Relaxed structures from a DFT study of Ni on Si's site at the Frank partial of interstitial type in Si (Fd-3m)

They can include metastable forms and reference structures, such as a clean host or a free molecule. Learned potentials proposed many of the starting structures, and made any amorphous part.

The defect in the dipole's cell (NiSi623), relaxed in r2SCAN:
624
Lattice="20.0514 -20.3168 -0.0005 20.2121 20.3168 -0.0013 0 0 15.3992" pbc="T T T"
Si 25.352 -12.405 0.015
Si 25.373 -10.064 0.044
Si 18.656 -9.756 0.02
Si 14.126 -9.151 0.011
Si 20.908 -9.008 0.033
Si 14.148 -6.76 0.045
Si 23.348 5.916 0.049
Si 25.577 6.805 0.027
Si 18.803 9.017 0.032
Si 25.587 9.197 -0.003
Si 21.05 9.772 0.012
Si 14.323 10.048 0.05
Si 14.329 12.393 0.019
Si 27.658 -9.545 0.081
Si 27.66 -7.167 0.081
Si 20.946 -6.654 0.064
Si 29.922 -6.604 0.076
Si 23.23 -5.967 0.073
Si 16.387 -5.892 0.063
Si 29.961 -4.226 0.079
Si 23.299 -3.587 0.099
Si 16.407 -3.512 0.108
Si 25.604 -2.897 0.101
Si 11.809 -2.808 0.12
Si 18.691 -2.734 0.109
Si 25.726 -0.473 0.138
Si 21.071 2.751 0.104
Si 27.908 2.938 0.074
Si 23.35 3.532 0.088
Si 16.467 3.598 0.123
Si 16.505 5.974 0.086
Si 9.778 6.548 0.12
Si 18.784 6.666 0.064
Si 12.045 7.127 0.104
Si 12.041 9.507 0.083
Si 18.757 -0.364 0.172
Si 21.046 0.378 0.16
Si 27.995 0.48 0.206
Si 14.177 2.889 0.155
Si 9.756 4.153 0.17
Si 14.19 0.47 0.27
Si 11.922 -0.296 0.427
Si 8.278 -1.332 1.478
Si 31.277 1.391 1.501
Si 5.988 -1.133 1.607
Si 33.564 -1.125 1.695
Si 5.928 1.127 1.664
Si 33.566 1.14 1.728
Si 22.045 18.352 1.75
Si 19.691 -19.148 1.775
Si 6.38 -4.754 1.847
Si 8.501 -3.624 1.845
Si 35.708 -1.942 1.786
Si 3.814 1.953 1.755
Si 37.749 1.977 1.766
Si 22.115 16.011 1.844
Si 19.891 19.157 1.776
Si 24.106 -16.066 1.879
Si 17.54 -15.996 1.86
Si 19.738 -15.205 1.871
Si 26.438 -13.261 1.939
Si 13.089 -13.178 1.885
Si 19.749 -12.873 1.907
Si 15.271 -12.213 1.903
Si 21.986 -12.147 1.921
Si 15.286 -9.858 1.933
Si 10.818 -9.551 1.901
Si 17.516 -9.007 1.948
Si 10.864 -7.175 1.894
Si 33.317 -4.741 1.902
Si 35.606 -4.251 1.883
Si 29.265 -0.751 1.922
Si 31.201 3.694 1.867
Si 6.353 4.732 1.901
Si 33.308 4.817 1.86
Si 28.851 7.251 1.9
Si 22.202 9.035 1.939
Si 28.894 9.624 1.899
Si 24.428 9.9 1.921
Si 17.701 12.15 1.92
Si 24.43 12.257 1.889
Si 19.934 12.883 1.9
Si 26.613 13.238 1.871
Si 13.246 13.25 1.946
Si 19.922 15.215 1.864
Si 28.742 -10.457 2.012
Si 22.019 -9.809 1.955
Si 24.297 -9.185 1.97
Si 30.999 -7.514 2.004
Si 24.334 -6.819 1.994
Si 17.542 -6.645 1.982
Si 26.619 -6.211 2.007
Si 12.99 -6.021 1.973
Si 19.809 -5.872 1.992
Si 26.692 -3.801 2.02
Si 12.982 -3.587 2.034
Si 19.857 -3.508 2.025
Si 28.988 -3.193 2.025
Si 22.158 -2.781 2.026
Si 15.248 -2.733 2.04
Si 17.619 2.796 2.049
Si 24.528 2.755 2.012
Si 19.91 3.528 2.024
Si 26.763 3.658 2.009
Si 19.931 5.892 1.99
Si 26.737 6.087 1.963
Si 13.113 6.195 2.033
Si 22.193 6.671 1.97
Si 15.394 6.818 2.008
Si 8.693 7.481 2.03
Si 15.412 9.182 1.976
Si 17.687 9.814 1.954
Si 10.957 10.425 2.008
Si 22.252 -0.406 2.062
Si 24.574 0.349 2.065
Si 17.606 0.421 2.102
Si 10.793 3.148 2.131
Si 13.076 3.789 2.071
Si 15.33 -0.339 2.165
Si 10.871 0.712 2.43
Si 8.807 -0.064 3.342
Si 30.912 0.265 3.509
Si 5.003 -1.92 3.555
Si 7.125 1.595 3.587
Si 34.611 1.952 3.621
Si 20.715 -18.345 3.704
Si 32.471 -1.564 3.688
Si 2.843 -1.157 3.664
Si 36.768 -1.144 3.689
Si 2.805 1.155 3.679
Si 36.763 1.172 3.694
Si 18.866 18.355 3.699
Si 20.814 -16.003 3.792
Si 23.035 -15.268 3.807
Si 16.457 -15.221 3.792
Si 23.074 -12.954 3.843
Si 16.432 -12.897 3.824
Si 18.646 -12.093 3.836
Si 11.966 -10.206 3.828
Si 9.712 -6.524 3.81
Si 5.172 -4.208 3.763
Si 9.728 -4.136 3.794
Si 32.259 -3.874 3.835
Si 7.437 3.876 3.823
Si 30.006 4.232 3.805
Si 34.498 4.248 3.78
Si 30.001 6.608 3.82
Si 32.137 7.75 3.814
Si 27.744 10.274 3.825
Si 21.049 12.114 3.827
Si 27.785 12.636 3.803
Si 23.259 12.928 3.811
Si 16.609 12.953 3.842
Si 23.216 15.249 3.774
Si 16.632 15.268 3.806
Si 18.844 16.011 3.785
Si 25.355 -12.4 3.865
Si 25.377 -10.057 3.895
Si 18.661 -9.751 3.87
Si 27.663 -9.534 3.932
Si 14.13 -9.149 3.861
Si 20.912 -9.004 3.883
Si 27.666 -7.151 3.937
Si 14.15 -6.758 3.894
Si 20.95 -6.651 3.913
Si 29.928 -6.576 3.943
Si 23.234 -5.965 3.922
Si 16.39 -5.89 3.911
Si 23.304 -3.585 3.946
Si 21.076 2.75 3.946
Si 27.98 2.883 3.919
Si 23.354 3.529 3.928
Si 23.349 5.914 3.896
Si 16.505 5.974 3.935
Si 18.785 6.666 3.913
Si 25.574 6.81 3.883
Si 18.803 9.018 3.881
Si 25.586 9.201 3.852
Si 12.04 9.509 3.932
Si 21.051 9.772 3.861
Si 14.323 10.045 3.9
Si 14.332 12.388 3.868
Si 29.952 -4.179 3.968
Si 16.411 -3.51 3.955
Si 25.61 -2.893 3.95
Si 11.809 -2.808 3.97
Si 18.697 -2.733 3.953
Si 25.768 -0.476 3.982
Si 18.774 -0.363 4.005
Si 21.073 0.377 3.98
Si 14.178 2.888 4.004
Si 16.467 3.598 3.971
Si 9.754 4.153 4.021
Si 9.777 6.548 3.971
Si 12.043 7.128 3.954
Si 28.147 0.353 4.074
Si 14.19 0.469 4.117
Si 11.921 -0.296 4.276
Si 8.269 -1.332 5.33
Si 5.978 -1.132 5.462
Si 5.916 1.128 5.518
Si 31.418 1.435 5.506
Si 19.707 -19.147 5.633
Si 35.809 -1.95 5.632
Si 33.702 -1.101 5.602
Si 33.694 1.162 5.555
Si 3.799 1.951 5.613
Si 37.772 1.981 5.629
Si 22.041 18.353 5.597
Si 19.887 19.158 5.623
Si 24.102 -16.068 5.73
Si 17.546 -15.992 5.713
Si 19.743 -15.205 5.723
Si 13.092 -13.175 5.74
Si 10.864 -7.178 5.744
Si 6.378 -4.753 5.699
Si 35.621 -4.253 5.733
Si 8.5 -3.624 5.696
Si 31.203 3.733 5.733
Si 33.326 4.821 5.724
Si 28.893 9.62 5.75
Si 24.428 12.26 5.741
Si 19.934 12.884 5.749
Si 26.612 13.239 5.724
Si 19.924 15.217 5.714
Si 22.116 16.013 5.693
Si 26.437 -13.26 5.79
Si 19.751 -12.872 5.758
Si 15.275 -12.213 5.755
Si 21.987 -12.147 5.772
Si 15.286 -9.858 5.784
Si 22.017 -9.811 5.805
Si 10.818 -9.555 5.753
Si 24.293 -9.187 5.821
Si 17.516 -9.007 5.798
Si 24.325 -6.822 5.848
Si 17.541 -6.646 5.832
Si 12.991 -6.022 5.823
Si 19.807 -5.874 5.841
Si 33.33 -4.74 5.76
Si 26.773 3.617 5.844
Si 6.35 4.732 5.751
Si 19.931 5.891 5.838
Si 26.74 6.062 5.802
Si 22.193 6.669 5.818
Si 28.849 7.244 5.751
Si 22.202 9.034 5.788
Si 15.413 9.18 5.826
Si 17.687 9.814 5.803
Si 24.426 9.903 5.773
Si 17.702 12.15 5.769
Si 13.252 13.249 5.793
Si 28.743 -10.455 5.862
Si 31.004 -7.509 5.859
Si 26.606 -6.211 5.865
Si 26.659 -3.802 5.886
Si 12.983 -3.587 5.883
Si 19.854 -3.509 5.872
Si 28.935 -3.162 5.927
Si 22.152 -2.784 5.872
Si 15.25 -2.733 5.888
Si 22.24 -0.408 5.894
Si 24.551 0.35 5.901
Si 17.613 0.42 5.939
Si 17.62 2.795 5.894
Si 24.523 2.75 5.852
Si 19.91 3.525 5.868
Si 13.077 3.789 5.92
Si 13.114 6.194 5.881
Si 15.395 6.817 5.858
Si 8.692 7.483 5.88
Si 10.958 10.428 5.859
Si 15.335 -0.34 6.008
Si 10.794 3.147 5.98
Si 28.897 -0.714 6.196
Si 10.873 0.711 6.279
Si 8.809 -0.063 7.189
Si 30.859 0.067 7.293
Si 4.989 -1.917 7.41
Si 7.127 1.595 7.433
Si 32.533 -1.588 7.532
Si 2.825 -1.157 7.523
Si 2.791 1.155 7.543
Si 34.634 1.955 7.508
Si 20.696 -18.348 7.578
Si 20.809 -16.006 7.647
Si 16.464 -15.222 7.648
Si 5.168 -4.204 7.614
Si 9.729 -4.137 7.643
Si 36.797 -1.142 7.566
Si 36.78 1.172 7.557
Si 34.507 4.248 7.647
Si 23.213 15.253 7.626
Si 18.849 16.012 7.638
Si 18.887 18.355 7.563
Si 23.031 -15.271 7.659
Si 23.071 -12.957 7.695
Si 16.432 -12.9 7.678
Si 25.352 -12.402 7.715
Si 18.645 -12.096 7.688
Si 11.963 -10.215 7.68
Si 25.375 -10.059 7.745
Si 18.657 -9.755 7.721
Si 14.127 -9.154 7.712
Si 20.906 -9.01 7.733
Si 14.148 -6.762 7.744
Si 9.713 -6.526 7.659
Si 32.254 -3.883 7.681
Si 7.437 3.877 7.671
Si 29.966 4.204 7.669
Si 23.348 5.911 7.742
Si 29.99 6.59 7.672
Si 25.578 6.796 7.725
Si 32.13 7.739 7.668
Si 18.803 9.017 7.73
Si 25.588 9.191 7.696
Si 21.049 9.772 7.71
Si 14.325 10.045 7.749
Si 27.746 10.267 7.676
Si 21.046 12.115 7.678
Si 14.336 12.389 7.718
Si 27.787 12.631 7.653
Si 23.256 12.931 7.661
Si 16.612 12.953 7.694
Si 16.637 15.268 7.662
Si 27.661 -9.536 7.782
Si 27.662 -7.154 7.789
Si 20.938 -6.658 7.764
Si 29.925 -6.575 7.795
Si 23.218 -5.974 7.775
Si 16.387 -5.893 7.761
Si 29.945 -4.177 7.829
Si 23.273 -3.597 7.802
Si 16.408 -3.513 7.804
Si 25.559 -2.892 7.815
Si 11.811 -2.809 7.819
Si 18.692 -2.736 7.801
Si 18.765 -0.365 7.849
Si 21.057 0.376 7.822
Si 21.069 2.748 7.792
Si 27.916 2.839 7.791
Si 23.348 3.526 7.774
Si 16.469 3.596 7.819
Si 16.506 5.972 7.784
Si 9.778 6.548 7.819
Si 18.785 6.665 7.761
Si 12.045 7.126 7.802
Si 12.043 9.506 7.78
Si 25.571 -0.466 7.904
Si 14.179 2.887 7.852
Si 9.755 4.152 7.87
Si 27.823 0.308 8.041
Si 14.195 0.468 7.964
Si 11.926 -0.297 8.123
Si 8.271 -1.332 9.176
Si 5.981 -1.133 9.308
Si 31.346 1.355 9.283
Si 5.924 1.128 9.367
Si 33.629 1.153 9.401
Si 19.67 -19.147 9.509
Si 6.378 -4.752 9.546
Si 8.5 -3.624 9.544
Si 35.806 -1.945 9.5
Si 33.701 -1.107 9.474
Si 3.809 1.951 9.462
Si 37.722 1.971 9.526
Si 22.113 16.014 9.547
Si 22.027 18.355 9.464
Si 19.867 19.158 9.504
Si 24.104 -16.068 9.58
Si 17.536 -16.001 9.574
Si 19.735 -15.211 9.578
Si 26.438 -13.262 9.639
Si 13.082 -13.197 9.592
Si 19.744 -12.878 9.611
Si 15.264 -12.225 9.606
Si 21.981 -12.152 9.623
Si 15.28 -9.868 9.635
Si 10.816 -9.56 9.603
Si 17.509 -9.015 9.649
Si 10.863 -7.181 9.594
Si 33.329 -4.744 9.607
Si 35.617 -4.25 9.584
Si 31.185 3.665 9.566
Si 6.351 4.731 9.6
Si 33.302 4.793 9.578
Si 28.848 7.227 9.609
Si 22.201 9.032 9.636
Si 28.893 9.608 9.602
Si 24.425 9.901 9.616
Si 17.701 12.151 9.623
Si 24.428 12.258 9.586
Si 19.932 12.885 9.602
Si 13.253 13.246 9.643
Si 26.61 13.24 9.57
Si 19.922 15.218 9.57
Si 28.743 -10.459 9.71
Si 22.011 -9.817 9.656
Si 24.287 -9.193 9.671
Si 31.007 -7.522 9.702
Si 24.315 -6.83 9.697
Si 17.532 -6.653 9.683
Si 26.595 -6.218 9.714
Si 12.99 -6.024 9.673
Si 19.796 -5.882 9.692
Si 26.638 -3.81 9.732
Si 12.983 -3.589 9.733
Si 19.837 -3.518 9.725
Si 22.125 -2.79 9.73
Si 15.25 -2.734 9.738
Si 17.619 2.794 9.745
Si 24.487 2.75 9.712
Si 19.909 3.524 9.719
Si 26.739 3.62 9.703
Si 19.931 5.889 9.687
Si 26.729 6.06 9.656
Si 13.115 6.193 9.73
Si 22.192 6.668 9.666
Si 15.396 6.817 9.707
Si 8.693 7.48 9.729
Si 15.414 9.181 9.676
Si 17.688 9.814 9.654
Si 10.96 10.42 9.705
Si 28.911 -3.168 9.777
Si 22.156 -0.412 9.773
Si 17.614 0.419 9.792
Si 24.416 0.351 9.795
Si 10.795 3.146 9.829
Si 13.078 3.787 9.769
Si 15.336 -0.341 9.858
Si 28.842 -0.723 10.037
Si 10.877 0.71 10.127
Si 8.813 -0.066 11.037
Si 30.795 0.087 11.169
Si 4.999 -1.92 11.257
Si 7.133 1.595 11.282
Si 20.711 -18.348 11.423
Si 32.477 -1.58 11.385
Si 2.838 -1.158 11.372
Si 2.803 1.154 11.389
Si 36.662 1.167 11.441
Si 34.472 1.909 11.421
Si 18.838 18.361 11.441
Si 20.814 -16.006 11.497
Si 23.033 -15.271 11.508
Si 16.435 -15.241 11.501
Si 23.071 -12.958 11.544
Si 16.416 -12.915 11.53
Si 18.632 -12.106 11.538
Si 11.962 -10.221 11.529
Si 9.712 -6.524 11.507
Si 5.171 -4.207 11.463
Si 9.729 -4.135 11.491
Si 32.247 -3.883 11.522
Si 36.732 -1.147 11.462
Si 7.439 3.876 11.521
Si 29.973 4.155 11.518
Si 34.472 4.215 11.508
Si 30 6.556 11.522
Si 32.125 7.73 11.518
Si 25.583 9.2 11.543
Si 27.742 10.273 11.52
Si 21.048 12.113 11.528
Si 27.785 12.635 11.499
Si 23.258 12.927 11.51
Si 16.607 12.956 11.547
Si 23.215 15.249 11.475
Si 16.629 15.272 11.515
Si 18.839 16.015 11.492
Si 25.352 -12.405 11.565
Si 25.372 -10.064 11.594
Si 18.649 -9.764 11.571
Si 27.658 -9.543 11.63
Si 14.124 -9.157 11.562
Si 20.899 -9.017 11.583
Si 27.659 -7.165 11.633
Si 14.147 -6.765 11.595
Si 20.931 -6.665 11.614
Si 29.925 -6.601 11.633
Si 23.21 -5.981 11.624
Si 16.384 -5.895 11.613
Si 29.944 -4.216 11.649
Si 27.901 2.83 11.63
Si 23.334 3.533 11.634
Si 23.342 5.917 11.597
Si 16.506 5.973 11.635
Si 18.786 6.664 11.612
Si 25.568 6.809 11.572
Si 18.804 9.016 11.581
Si 12.043 9.503 11.629
Si 21.051 9.77 11.56
Si 14.324 10.046 11.599
Si 14.332 12.39 11.572
Si 23.261 -3.606 11.652
Si 16.404 -3.515 11.658
Si 25.545 -2.904 11.663
Si 11.811 -2.808 11.668
Si 18.687 -2.737 11.658
Si 25.523 -0.482 11.741
Si 18.747 -0.365 11.718
Si 21.029 0.377 11.705
Si 21.059 2.75 11.65
Si 14.18 2.888 11.703
Si 16.47 3.597 11.671
Si 9.756 4.151 11.719
Si 9.778 6.546 11.669
Si 12.045 7.124 11.651
Si 14.197 0.469 11.815
Si 27.761 0.298 11.854
Si 11.927 -0.296 11.973
Si 8.278 -1.333 13.025
Si 5.987 -1.133 13.157
Si 5.93 1.127 13.215
Si 19.678 -19.149 13.341
Si 33.4 1.112 13.321
Si 3.816 1.952 13.308
Si 37.731 1.97 13.344
Si 22.039 18.352 13.307
Si 19.883 19.157 13.344
Si 24.106 -16.067 13.429
Si 17.538 -16.002 13.416
Si 19.736 -15.209 13.424
Si 13.064 -13.22 13.442
Si 10.816 -9.554 13.448
Si 10.863 -7.177 13.442
Si 6.38 -4.754 13.397
Si 35.601 -4.248 13.434
Si 8.502 -3.625 13.394
Si 35.675 -1.934 13.384
Si 33.518 -1.144 13.415
Si 31.048 1.174 13.405
Si 31.14 3.559 13.435
Si 6.353 4.731 13.45
Si 33.254 4.76 13.427
Si 28.849 7.241 13.44
Si 28.893 9.617 13.441
Si 24.43 12.258 13.438
Si 26.612 13.238 13.42
Si 19.921 15.216 13.416
Si 22.114 16.01 13.396
Si 26.438 -13.263 13.489
Si 19.745 -12.877 13.458
Si 15.25 -12.236 13.456
Si 21.982 -12.152 13.471
Si 15.275 -9.875 13.484
Si 22.012 -9.816 13.504
Si 24.289 -9.194 13.52
Si 17.506 -9.018 13.499
Si 31.003 -7.531 13.549
Si 24.32 -6.83 13.544
Si 17.533 -6.654 13.533
Si 12.989 -6.022 13.522
Si 19.799 -5.881 13.544
Si 33.314 -4.736 13.461
Si 26.738 3.65 13.533
Si 19.93 5.891 13.541
Si 26.729 6.08 13.495
Si 22.191 6.671 13.521
Si 22.201 9.034 13.489
Si 15.413 9.182 13.527
Si 17.687 9.814 13.504
Si 24.426 9.9 13.469
Si 17.7 12.15 13.472
Si 19.933 12.884 13.45
Si 13.244 13.253 13.494
Si 28.742 -10.462 13.559
Si 26.602 -6.225 13.558
Si 26.656 -3.819 13.565
Si 12.981 -3.587 13.583
Si 19.842 -3.516 13.579
Si 28.938 -3.189 13.572
Si 22.136 -2.787 13.585
Si 15.248 -2.733 13.591
Si 22.181 -0.409 13.639
Si 17.617 2.796 13.6
Si 24.497 2.754 13.561
Si 19.907 3.527 13.576
Si 13.078 3.789 13.619
Si 13.114 6.195 13.582
Si 15.395 6.818 13.558
Si 8.693 7.478 13.578
Si 10.959 10.414 13.554
Si 28.986 -0.73 13.686
Si 15.329 -0.34 13.716
Si 17.604 0.42 13.655
Si 24.459 0.351 13.661
Si 10.795 3.147 13.679
Si 10.877 0.711 13.977
Si 8.815 -0.066 14.887
Si 5.005 -1.92 15.105
Si 7.135 1.595 15.133
Si 2.845 -1.158 15.216
Si 2.806 1.154 15.231
Si 34.518 1.921 15.196
Si 20.715 -18.346 15.257
Si 20.814 -16.005 15.343
Si 16.443 -15.232 15.34
Si 5.172 -4.207 15.313
Si 9.729 -4.136 15.342
Si 32.137 -1.507 15.282
Si 36.75 -1.152 15.273
Ni 30.323 0.003 15.322
Si 36.695 1.163 15.252
Si 34.484 4.224 15.33
Si 27.787 12.632 15.349
Si 23.216 15.248 15.324
Si 18.838 16.01 15.338
Si 18.852 18.354 15.268
Si 23.034 -15.27 15.357
Si 23.071 -12.957 15.393
Si 16.423 -12.907 15.373
Si 18.638 -12.099 15.385
Si 11.963 -10.208 15.376
Si 9.713 -6.525 15.357
Si 32.262 -3.841 15.383
Si 7.439 3.877 15.372
Si 29.981 4.235 15.359
Si 29.994 6.606 15.364
Si 32.127 7.75 15.364
Si 27.747 10.269 15.369
Si 21.048 12.113 15.377
Si 23.259 12.927 15.36
Si 16.607 12.955 15.394
Si 16.625 15.27 15.358
